Relaxed crystal structures

Mn2ZnGa (P4/mmm), relaxed in revTPSS:
{"group": "P4/mmm", "cell": {"a": 3.796, "c": 3.553}, "sites": [["Mn", "2e", 0, 0.5, 0.5], ["Zn", "1a", 0, 0, 0], ["Ga", "1c", 0.5, 0.5, 0]]}
